Relaxed structures: Cmmm Ta5B6(111) on P63/mmc SrAgP(10-10)

2 cells of Ta5B6(111) on 3 of SrAgP(10-10), with [10-1] along [1-21-3]; the film is strained by +4.5% and +0.9% in the plane and −0.9% along its normal. The learned potential PET-MAD placed the film on the substrate, for up to three pairs of terminations. DFT then relaxed up to 6 Å on each side of the interface, with the rest of the substrate held and the rest of the film rigid, and the same atoms of each slab alone.

The interface (36 Ag, 72 B, 36 P, 36 Sr and 60 Ta atoms), relaxed in r2SCAN+rVV10:
240
Lattice="4.394 8.2512 0 -8.7879 8.2512 0 0 0 50.4" pbc="T T F"
Ag -2.196 6.186 6.881
Ag 2.198 6.186 6.881
Ag -2.196 14.437 6.881
P -4.392 6.184 7.863
P 0.001 6.184 7.863
P -4.392 14.435 7.863
Sr -2.196 4.12 9.191
Sr -6.587 8.258 9.194
Sr -2.193 8.258 9.194
Sr 2.201 8.258 9.194
Sr -6.59 12.371 9.191
Sr -2.196 12.371 9.191
P 0 2.064 10.292
P -4.394 10.316 10.292
P -0.001 10.316 10.292
Ag -4.396 6.186 10.394
Ag -0.002 6.187 10.394
Ag -4.395 14.438 10.394
Ag -2.195 2.063 11.656
P -6.593 6.192 11.656
P -2.199 6.192 11.656
P 2.195 6.192 11.656
Ag -6.589 10.314 11.656
Ag -2.195 10.314 11.656
Sr 0 0 12.92
Sr -4.394 4.126 12.92
Sr 0 4.126 12.92
Sr -4.394 8.251 12.92
Sr 0 8.251 12.92
Sr -4.394 12.377 12.92
P -2.197 2.063 14.189
Ag -6.591 6.188 14.189
Ag -2.197 6.188 14.189
Ag 2.197 6.188 14.189
P -6.591 10.314 14.189
P -2.197 10.314 14.189
Ag 0 2.063 15.457
P -4.394 6.188 15.457
P 0 6.188 15.457
Ag -4.394 10.314 15.457
Ag 0 10.314 15.457
P -4.394 14.44 15.457
Sr -2.197 4.126 16.726
Sr 2.197 4.126 16.726
Sr -6.591 8.251 16.726
Sr -2.197 8.251 16.726
Sr 2.197 8.251 16.726
Sr -2.197 12.377 16.726
P 0 2.063 17.994
Ag -4.394 6.188 17.994
Ag 0 6.188 17.994
P -4.394 10.314 17.994
P 0 10.314 17.994
Ag -4.394 14.44 17.994
Ag -2.197 2.063 19.263
P -6.591 6.188 19.263
P -2.197 6.188 19.263
P 2.197 6.188 19.263
Ag -6.591 10.314 19.263
Ag -2.197 10.314 19.263
Sr 0 0 20.531
Sr -4.394 4.126 20.531
Sr 0 4.126 20.531
Sr -4.394 8.251 20.531
Sr 0 8.251 20.531
Sr -4.394 12.377 20.531
P -2.197 2.063 21.799
Ag -6.591 6.188 21.799
Ag -2.197 6.188 21.799
Ag 2.197 6.188 21.799
P -6.591 10.314 21.799
P -2.197 10.314 21.799
Ag 0 2.063 23.068
P -4.394 6.188 23.068
P 0 6.188 23.068
Ag -4.394 10.314 23.068
Ag 0 10.314 23.068
P -4.394 14.44 23.068
Sr -2.197 4.126 24.336
Sr 2.197 4.126 24.336
Sr -6.591 8.251 24.336
Sr -2.197 8.251 24.336
Sr 2.197 8.251 24.336
Sr -2.197 12.377 24.336
P -0.027 2.029 25.583
Ag -4.392 6.243 25.559
P -4.413 10.321 25.611
P -0.065 10.373 25.561
Ag -4.412 14.516 25.593
Ag -0.04 6.237 25.767
Ag 2.114 10.19 26.705
Ag -6.663 10.432 26.833
P 2.198 6.048 26.873
Ag -2.192 10.088 26.862
P -2.254 14.485 26.889
P -2.255 6.207 26.981
Sr -0.229 12.444 27.848
Sr -4.666 8.258 28.003
Sr -4.337 12.491 28.044
Sr -8.631 8.282 28.337
Sr -0.172 4.015 28.405
Sr -0.221 8.295 29.061
P 2.284 10.007 29.087
Ag 2.126 6.247 29.313
P -2.641 10.069 29.367
P -6.515 10.412 29.385
Ag -2.58 6.034 29.495
Ag -3.307 3.385 30.362
B -6.238 8.848 30.636
Ta -6.72 6.53 30.871
Ta -4.518 10.731 30.918
B -4.029 13.071 30.854
B -4.541 5.47 31.01
Ta -3.968 7.874 31.13
Ta -1.851 11.932 31.072
B -2.167 9.568 31.21
Ta -1.448 1.401 31.464
B -0.878 3.808 31.547
Ta 0.773 5.508 31.628
B 1.228 7.871 31.573
B -7.923 8.489 31.617
Ta 1.314 2.687 31.695
Ta 3.572 6.775 31.742
B -5.671 12.645 31.709
B -1.915 8.178 32.226
B -4.202 4.067 32.288
Ta -2.191 5.766 32.412
B -0.3 7.383 32.389
B -2.462 3.264 32.501
Ta -0.039 9.83 32.482
B -7.549 7.106 32.988
Ta -5.811 8.835 33.037
B -5.405 11.233 33.011
Ta -3.599 12.952 33.116
Ta -5.241 5.96 33.244
B -3.473 7.698 33.346
Ta -3.049 10.086 33.299
B -1.289 11.826 33.341
B -0.058 6.047 33.725
B 2.151 10.154 33.692
Ta -0.491 3.635 33.813
Ta 1.718 7.763 33.801
Ta 0.073 0.772 33.924
Ta 2.259 4.901 33.946
B -6.959 10.768 34.008
B -4.76 14.889 34.022
B -3.214 6.333 34.527
B -1.017 10.457 34.538
Ta -3.489 3.863 34.617
Ta -1.307 7.977 34.635
B -1.568 5.537 34.719
B 0.621 9.652 34.718
B -6.636 9.363 35.23
Ta -7.055 6.964 35.315
Ta -4.866 11.081 35.33
B -4.442 13.489 35.253
Ta -4.303 8.216 35.504
Ta -2.092 12.347 35.509
B -4.73 5.827 35.568
B -2.534 9.953 35.587
B -1.338 4.176 35.942
B 0.861 8.307 35.94
Ta -1.767 1.774 36.019
Ta 0.426 5.903 36.027
Ta 0.996 3.038 36.186
Ta 3.193 7.164 36.186
B -8.208 8.882 36.262
B -6.011 13.007 36.262
B -4.477 4.463 36.78
B -2.28 8.588 36.78
Ta -2.563 6.136 36.873
Ta -0.366 10.262 36.873
B -2.845 3.681 36.963
B -0.648 7.806 36.963
B -7.901 7.514 37.482
B -5.704 11.64 37.482
Ta -6.121 9.233 37.558
Ta -3.924 13.359 37.558
Ta -5.552 6.352 37.736
Ta -3.355 10.477 37.736
B -3.789 8.082 37.808
B -1.592 12.208 37.808
Ta -0.832 4.049 38.246
B -0.398 6.445 38.174
Ta 1.365 8.174 38.246
B 1.799 10.57 38.174
Ta -0.262 1.168 38.424
Ta 1.935 5.294 38.424
B 1.52 2.89 38.489
B 3.717 7.016 38.489
B -3.541 6.734 38.998
B -1.344 10.859 38.998
Ta -3.818 4.279 39.096
Ta -1.621 8.405 39.096
B -1.907 5.935 39.175
B 0.29 10.061 39.175
B -6.973 9.748 39.729
B -4.777 13.874 39.729
Ta -7.405 7.35 39.815
Ta -5.208 11.476 39.815
B -5.062 6.231 40.046
Ta -4.631 8.618 39.995
B -2.865 10.356 40.046
Ta -2.434 12.744 39.995
B -1.655 4.564 40.403
B 0.542 8.689 40.403
Ta -2.088 2.161 40.484
Ta 0.109 6.287 40.484
Ta 0.653 3.417 40.616
Ta 2.85 7.543 40.616
B 0.232 1.015 40.731
B 2.429 5.14 40.731
B -4.8 4.853 41.209
B -2.603 8.979 41.209
Ta -2.873 6.528 41.253
Ta -0.676 10.654 41.253
B -3.167 4.044 41.391
B -0.97 8.169 41.391
Ta -6.517 9.61 42.02
Ta -4.32 13.736 42.02
B -8.252 7.848 42.122
B -6.055 11.973 42.122
Ta -5.851 6.72 42.187
Ta -3.654 10.846 42.187
B -4.249 8.531 42.531
B -2.052 12.656 42.531
Ta -1.175 4.397 42.665
Ta 1.022 8.523 42.665
Ta -0.605 1.536 42.821
Ta 1.592 5.662 42.821
B -0.688 6.774 42.831
B 1.509 10.899 42.831
B 1.053 3.313 42.891
B 3.25 7.439 42.891
Ta -4.12 4.648 43.373
B -3.79 7.064 43.381
Ta -1.924 8.773 43.373
B -1.593 11.19 43.381
B -2.28 6.306 43.536
B -0.083 10.431 43.536

The strained slab of Cmmm Ta5B6(111) alone (72 B and 60 Ta atoms), relaxed in r2SCAN+rVV10:
132
Lattice="4.394 8.2512 0 -8.7879 8.2512 0 0 0 25.92" pbc="T T F"
B -6.27 8.982 6.601
B -4.073 13.107 6.601
Ta -6.824 6.623 6.706
Ta -4.627 10.749 6.706
B -4.681 5.541 6.861
Ta -4.14 7.884 6.887
B -2.484 9.667 6.861
Ta -1.943 12.01 6.887
B -0.973 3.788 7.263
B 1.224 7.914 7.263
Ta 0.691 5.527 7.363
B -7.978 8.586 7.357
Ta 2.888 9.652 7.363
B -5.781 12.712 7.357
Ta 1.278 2.692 7.527
Ta 3.475 6.818 7.527
B -4.215 4.103 7.832
B -2.018 8.229 7.832
B -2.589 3.319 8.041
B -0.392 7.445 8.041
Ta -2.316 5.777 8.151
Ta -0.119 9.903 8.151
B -5.454 11.258 8.795
B -3.257 15.383 8.795
Ta -5.883 8.867 8.892
Ta -3.686 12.993 8.892
Ta -5.338 6.006 9.056
B -3.561 7.737 9.102
Ta -3.141 10.132 9.056
B -1.364 11.863 9.102
B -0.145 6.086 9.437
B 2.052 10.211 9.437
Ta -0.577 3.675 9.546
Ta 1.62 7.801 9.546
Ta -0.024 0.811 9.694
Ta 2.173 4.937 9.694
B -7.039 10.796 9.796
B -4.842 14.921 9.796
B -3.297 6.362 10.273
B -1.101 10.488 10.273
Ta -3.585 3.893 10.362
B -1.669 5.57 10.447
Ta -1.388 8.019 10.362
B 0.528 9.696 10.447
B -6.735 9.396 11.018
B -4.538 13.522 11.018
Ta -7.144 6.987 11.097
Ta -4.947 11.112 11.097
B -4.803 5.856 11.343
Ta -4.376 8.251 11.277
B -2.606 9.982 11.343
Ta -2.179 12.376 11.277
B -1.429 4.215 11.689
B 0.768 8.341 11.689
Ta -1.863 1.812 11.767
Ta 0.334 5.937 11.767
Ta 0.906 3.072 11.943
Ta 3.103 7.197 11.943
B -8.299 8.915 12.019
B -6.102 13.041 12.019
B -4.568 4.496 12.538
B -2.371 8.622 12.538
Ta -2.654 6.17 12.63
Ta -0.457 10.296 12.63
B -2.936 3.714 12.72
B -0.739 7.84 12.72
B -7.991 7.548 13.239
B -5.794 11.674 13.239
Ta -6.212 9.267 13.315
Ta -4.015 13.393 13.315
Ta -5.643 6.385 13.493
Ta -3.446 10.511 13.493
B -3.88 8.116 13.565
B -1.683 12.242 13.565
B -0.489 6.479 13.931
B 1.708 10.604 13.931
Ta -0.923 4.082 14.003
Ta 1.274 8.208 14.003
Ta -0.353 1.202 14.181
B 1.429 2.924 14.246
Ta 1.844 5.327 14.181
B 3.626 7.049 14.246
B -3.632 6.767 14.755
B -1.435 10.893 14.755
Ta -3.909 4.312 14.854
B -1.997 5.969 14.932
Ta -1.712 8.438 14.854
B 0.2 10.094 14.932
B -7.064 9.782 15.486
B -4.867 13.908 15.486
Ta -7.496 7.383 15.572
Ta -5.299 11.509 15.572
B -5.152 6.264 15.804
Ta -4.722 8.652 15.752
B -2.955 10.39 15.804
Ta -2.525 12.777 15.752
Ta -2.178 2.195 16.241
B -1.746 4.597 16.16
Ta 0.018 6.32 16.241
B 0.451 8.723 16.16
Ta 0.562 3.451 16.373
Ta 2.759 7.577 16.373
B 0.141 1.048 16.488
B 2.338 5.174 16.488
B -4.891 4.887 16.966
Ta -2.963 6.562 17.01
B -2.694 9.012 16.966
Ta -0.766 10.688 17.01
B -3.258 4.077 17.148
B -1.061 8.203 17.148
Ta -6.608 9.644 17.777
Ta -4.411 13.77 17.777
Ta -5.942 6.754 17.944
B -8.343 7.881 17.879
Ta -3.745 10.879 17.944
B -6.146 12.007 17.879
B -4.34 8.565 18.288
B -2.143 12.69 18.288
Ta -1.265 4.431 18.422
Ta 0.932 8.556 18.422
Ta -0.696 1.57 18.578
B 0.962 3.347 18.648
Ta 1.501 5.695 18.578
B -0.779 6.807 18.588
B 3.159 7.472 18.648
B 1.418 10.933 18.588
Ta -4.211 4.681 19.13
B -3.881 7.098 19.138
Ta -2.015 8.807 19.13
B -1.684 11.223 19.138
B -2.371 6.339 19.293
B -0.174 10.465 19.293

The interface (36 Ag, 72 B, 36 P, 36 Sr and 60 Ta atoms), relaxed in r2SCAN+rVV10:
240
Lattice="4.394 8.2512 0 -8.7879 8.2512 0 0 0 50.4" pbc="T T F"
Ag -2.196 6.186 6.8
Ag 2.198 6.186 6.8
Ag -2.196 14.437 6.8
P -4.392 6.184 7.782
P 0.001 6.184 7.782
P -4.392 14.435 7.782
Sr -2.196 4.12 9.111
Sr -6.587 8.258 9.113
Sr -2.193 8.258 9.113
Sr 2.201 8.258 9.113
Sr -6.59 12.371 9.111
Sr -2.196 12.371 9.111
P 0 2.064 10.212
P -4.394 10.316 10.212
P -0.001 10.316 10.212
Ag -4.396 6.186 10.313
Ag -0.002 6.187 10.313
Ag -4.395 14.438 10.313
Ag -2.195 2.063 11.575
P -6.593 6.192 11.575
P -2.199 6.192 11.575
P 2.195 6.192 11.575
Ag -6.589 10.314 11.575
Ag -2.195 10.314 11.575
Sr 0 0 12.84
Sr -4.394 4.126 12.84
Sr 0 4.126 12.84
Sr -4.394 8.251 12.84
Sr 0 8.251 12.84
Sr -4.394 12.377 12.84
P -2.197 2.063 14.108
Ag -6.591 6.188 14.108
Ag -2.197 6.188 14.108
Ag 2.197 6.188 14.108
P -6.591 10.314 14.108
P -2.197 10.314 14.108
Ag 0 2.063 15.377
P -4.394 6.188 15.377
P 0 6.188 15.377
Ag -4.394 10.314 15.377
Ag 0 10.314 15.377
P -4.394 14.44 15.377
Sr -2.197 4.126 16.645
Sr 2.197 4.126 16.645
Sr -6.591 8.251 16.645
Sr -2.197 8.251 16.645
Sr 2.197 8.251 16.645
Sr -2.197 12.377 16.645
P 0 2.063 17.914
Ag -4.394 6.188 17.914
Ag 0 6.188 17.914
P -4.394 10.314 17.914
P 0 10.314 17.914
Ag -4.394 14.44 17.914
Ag -2.197 2.063 19.182
P -6.591 6.188 19.182
P -2.197 6.188 19.182
P 2.197 6.188 19.182
Ag -6.591 10.314 19.182
Ag -2.197 10.314 19.182
Sr 0 0 20.45
Sr -4.394 4.126 20.45
Sr 0 4.126 20.45
Sr -4.394 8.251 20.45
Sr 0 8.251 20.45
Sr -4.394 12.377 20.45
P -2.197 2.063 21.719
Ag -6.591 6.188 21.719
Ag -2.197 6.188 21.719
Ag 2.197 6.188 21.719
P -6.591 10.314 21.719
P -2.197 10.314 21.719
Ag 0 2.063 22.987
P -4.394 6.188 22.987
P 0 6.188 22.987
Ag -4.394 10.314 22.987
Ag 0 10.314 22.987
P -4.394 14.44 22.987
Sr -2.197 4.126 24.256
Sr 2.197 4.126 24.256
Sr -6.591 8.251 24.256
Sr -2.197 8.251 24.256
Sr 2.197 8.251 24.256
Sr -2.197 12.377 24.256
P -0.059 1.995 25.488
Ag -4.453 6.165 25.466
Ag 0.062 6.367 25.513
P -4.41 10.314 25.496
P 0.063 10.238 25.573
Ag -4.407 14.5 25.643
P -2.206 6.282 26.652
Ag -6.647 10.182 26.659
Ag -2.194 10.384 26.661
P -2.18 14.36 26.872
P 2.195 6.29 27.009
Ag 2.245 9.903 27.064
Sr -0.023 4.124 27.572
Sr -4.098 4.117 27.891
Sr -4.489 8.097 27.909
Sr -4.487 12.381 28.145
Sr -0.227 8.071 28.396
Sr -8.572 8.078 28.703
P -6.443 10.2 29.095
P -2.132 10.885 29.097
Ag 2.139 5.958 29.697
P -1.787 4.67 29.832
Ag 2.203 10.244 29.9
Ag 0.649 3.322 30.355
B -2.934 11.803 30.719
Ta -5.582 5.266 30.792
B -4.99 7.577 30.77
Ta -3.317 9.415 30.807
B -3.381 4.135 30.935
Ta -2.842 6.574 31
Ta -0.604 10.634 31.035
B -1.148 8.281 31.1
B -6.646 7.174 31.481
B -8.205 7.939 31.593
Ta -6.258 9.588 31.592
B -4.441 11.313 31.607
B -5.968 12.131 31.6
Ta -4.067 13.751 31.71
B -0.685 6.879 32.105
Ta 1.079 8.582 32.23
B 1.506 10.952 32.151
Ta -1.114 4.488 32.261
B 3.429 7.466 32.334
Ta -0.503 1.55 32.473
B 1.301 3.338 32.525
Ta 1.709 5.714 32.485
B -4.157 9.902 32.92
B -1.927 14.021 32.907
Ta -4.574 7.491 33.033
Ta -2.393 11.625 32.994
Ta -4.006 4.641 33.149
Ta -1.852 8.771 33.215
B -2.253 6.366 33.255
B -0.027 10.474 33.264
B -7.297 10.207 33.717
B -5.109 14.35 33.743
Ta -7.578 7.729 33.864
B -5.662 9.398 33.918
Ta -5.377 11.849 33.886
B -3.467 13.536 33.919
B -1.911 4.975 34.429
B 0.291 9.09 34.419
Ta -2.333 2.574 34.495
Ta -0.158 6.703 34.495
B -0.013 1.442 34.746
Ta 0.434 3.837 34.688
Ta 2.62 7.959 34.676
B 2.189 5.584 34.753
Ta -5.852 5.634 35.218
B -5.422 8.042 35.162
Ta -3.647 9.766 35.23
B -3.213 12.163 35.156
Ta -3.093 6.89 35.408
Ta -0.873 11.026 35.401
B -3.497 4.495 35.471
B -1.297 8.62 35.485
B -8.558 8.336 35.977
B -6.36 12.462 35.985
Ta -6.638 9.995 36.084
Ta -4.44 14.121 36.084
B -6.918 7.542 36.162
B -4.721 11.667 36.162
B -3.186 3.124 36.682
B -0.989 7.25 36.682
Ta -1.406 4.843 36.758
Ta 0.791 8.969 36.758
Ta -0.838 1.961 36.936
Ta 1.359 6.087 36.936
B 0.925 3.692 37.007
B 3.122 7.818 37.007
Ta -4.905 7.91 37.446
B -4.472 10.306 37.373
Ta -2.708 12.035 37.446
B -2.275 14.431 37.373
Ta -4.336 5.029 37.624
Ta -2.139 9.155 37.624
B -2.555 6.747 37.699
B -0.358 10.873 37.699
B 1.176 2.328 38.218
B 3.373 6.453 38.218
Ta -7.895 8.127 38.311
Ta -5.698 12.253 38.311
B -5.98 9.797 38.4
B -3.783 13.923 38.4
B -2.26 5.374 38.895
B -0.063 9.499 38.895
Ta -2.673 2.973 38.968
Ta -0.476 7.098 38.968
Ta 0.099 4.228 39.147
Ta 2.296 8.354 39.147
B -0.329 1.83 39.22
B 1.868 5.955 39.22
B -5.744 8.421 39.633
B -3.547 12.546 39.633
Ta -6.177 6.017 39.715
Ta -3.98 10.143 39.715
B -3.83 4.885 39.943
Ta -3.404 7.282 39.885
B -1.633 9.01 39.943
Ta -1.207 11.408 39.885
B -0.089 0.457 40.439
B 2.108 4.583 40.439
Ta -6.98 10.385 40.514
Ta -4.783 14.511 40.514
B -7.251 7.894 40.642
B -5.054 12.02 40.642
B -3.486 3.49 41.116
B -1.289 7.615 41.116
Ta -1.713 5.214 41.167
Ta 0.484 9.34 41.167
Ta -1.19 2.358 41.336
Ta 1.007 6.483 41.336
B 0.565 4.085 41.443
B 2.762 8.211 41.443
Ta -5.268 8.27 41.911
Ta -3.071 12.396 41.911
Ta -4.615 5.368 42.09
Ta -2.418 9.494 42.09
B -4.797 10.652 42.066
B -2.6 14.778 42.066
B -2.973 7.143 42.392
B -0.776 11.269 42.392
Ta -8.295 8.532 42.665
Ta -6.098 12.658 42.665
B -6.379 10.129 42.779
B -4.182 14.254 42.779
B 0.867 2.691 42.882
B 3.064 6.817 42.882
B -2.439 5.678 43.322
B -0.242 9.803 43.322
Ta -2.966 3.315 43.35
Ta -0.769 7.441 43.35
Ta -0.263 4.608 43.529
Ta 1.934 8.733 43.529
B -0.766 2.246 43.617
B 1.431 6.371 43.617

The strained slab of Cmmm Ta5B6(111) alone (72 B and 60 Ta atoms), relaxed in r2SCAN+rVV10:
132
Lattice="4.394 8.2512 0 -8.7879 8.2512 0 0 0 25.92" pbc="T T F"
B -4.979 7.592 6.508
B -2.782 11.717 6.508
Ta -5.497 5.24 6.643
Ta -3.299 9.366 6.643
B -3.32 4.183 6.798
Ta -2.811 6.527 6.804
B -1.123 8.309 6.798
Ta -0.614 10.653 6.804
B -6.638 7.161 7.216
B -4.442 11.287 7.216
B -8.181 7.97 7.351
B -5.984 12.095 7.351
Ta -6.227 9.584 7.484
Ta -4.03 13.71 7.484
B -2.773 2.714 7.733
B -0.576 6.84 7.734
B 1.213 3.342 8.044
B 3.41 7.467 8.044
Ta -1.134 4.486 8.054
Ta 1.063 8.612 8.054
Ta -0.486 1.575 8.227
Ta 1.711 5.701 8.226
B -4.137 9.892 8.713
B -1.94 14.018 8.713
Ta -4.577 7.494 8.81
Ta -2.38 11.62 8.81
Ta -4.036 4.626 8.976
B -2.285 6.348 9.039
Ta -1.839 8.751 8.976
B -0.088 10.473 9.04
B -7.304 10.207 9.487
B -5.107 14.332 9.487
Ta -7.593 7.712 9.638
Ta -5.397 11.837 9.638
B -5.671 9.395 9.703
B -3.474 13.521 9.703
B -1.924 4.969 10.201
B 0.272 9.095 10.201
Ta -2.36 2.564 10.252
Ta -0.163 6.69 10.252
Ta 0.417 3.831 10.434
Ta 2.614 7.957 10.434
B -0.015 1.445 10.513
B 2.182 5.571 10.513
B -5.434 8.024 10.936
B -3.237 12.15 10.936
Ta -5.862 5.623 11.009
Ta -3.665 9.748 11.009
Ta -3.102 6.879 11.183
Ta -0.905 11.005 11.183
B -3.51 4.477 11.256
B -1.313 8.603 11.256
B -8.567 8.327 11.748
B -6.37 12.452 11.748
Ta -6.653 9.982 11.85
Ta -4.456 14.107 11.85
B -6.931 7.53 11.932
B -4.734 11.656 11.932
B -3.199 3.113 12.451
Ta -1.419 4.832 12.527
B -1.002 7.238 12.451
Ta 0.778 8.958 12.527
Ta -0.851 1.95 12.706
Ta 1.346 6.076 12.706
B 0.912 3.681 12.777
B 3.109 7.806 12.777
B -4.485 10.294 13.143
B -2.288 14.42 13.143
Ta -4.918 7.898 13.216
Ta -2.721 12.024 13.216
Ta -4.349 5.018 13.394
Ta -2.152 9.143 13.394
B -2.568 6.736 13.469
B -0.371 10.861 13.469
B 1.163 2.317 13.988
B 3.36 6.442 13.988
Ta -7.908 8.116 14.08
Ta -5.711 12.242 14.08
B -5.993 9.786 14.17
B -3.796 13.912 14.17
Ta -2.686 2.961 14.738
B -2.273 5.362 14.664
Ta -0.489 7.087 14.738
B -0.076 9.488 14.664
Ta 0.086 4.217 14.917
Ta 2.283 8.342 14.917
B -0.342 1.818 14.99
B 1.855 5.944 14.99
B -5.757 8.409 15.403
B -3.56 12.535 15.403
Ta -6.19 6.006 15.485
Ta -3.993 10.132 15.485
B -3.843 4.873 15.713
Ta -3.417 7.271 15.654
B -1.646 8.999 15.713
Ta -1.22 11.396 15.654
B -0.102 0.446 16.209
B 2.095 4.572 16.209
Ta -6.993 10.374 16.284
Ta -4.796 14.5 16.284
B -7.264 7.883 16.412
B -5.067 12.008 16.412
B -3.499 3.478 16.886
Ta -1.726 5.203 16.937
B -1.302 7.604 16.886
Ta 0.471 9.329 16.937
Ta -1.203 2.346 17.106
Ta 0.994 6.472 17.106
B 0.552 4.074 17.213
B 2.749 8.2 17.213
Ta -5.281 8.259 17.681
Ta -3.084 12.384 17.681
B -4.81 10.641 17.835
B -2.613 14.767 17.835
Ta -4.628 5.357 17.86
Ta -2.431 9.483 17.86
B -2.986 7.132 18.162
B -0.789 11.258 18.162
Ta -8.308 8.521 18.435
Ta -6.111 12.647 18.435
B -6.392 10.117 18.549
B -4.195 14.243 18.549
B 0.854 2.68 18.652
B 3.051 6.805 18.652
Ta -2.979 3.304 19.12
B -2.452 5.667 19.092
Ta -0.782 7.429 19.12
B -0.255 9.792 19.092
Ta -0.276 4.596 19.299
Ta 1.921 8.722 19.299
B -0.779 2.234 19.387
B 1.418 6.36 19.387
